Relaxed structures from a DFT study of gaseous Pt(CO); name: carbonylplatinum

They can include metastable forms and fragments. An ion may have rearranged or come apart. Learned potentials proposed many of the starting structures.

The neutral form of Pt(CO) (1 C, 1 O and 1 Pt atoms, singlet), relaxed in ωB97X-D3(BJ):
3
pbc="F F F"
Pt 0.924 1.242 0.258
C -0.126 -0.169 -0.035
O -0.798 -1.073 -0.224

The cation of Pt(CO) (1 C, 1 O and 1 Pt atoms, charge +1, doublet), relaxed in ωB97X-D3(BJ):
3
pbc="F F F"
Pt 0.936 1.291 0.303
C -0.146 -0.2 -0.047
O -0.79 -1.091 -0.257

The anion of Pt(CO) (1 C, 1 O and 1 Pt atoms, charge -1, doublet), relaxed in ωB97X-D3(BJ):
3
pbc="F F F"
Pt 0.907 1.267 0.293
C -0.12 -0.169 -0.038
O -0.786 -1.098 -0.255
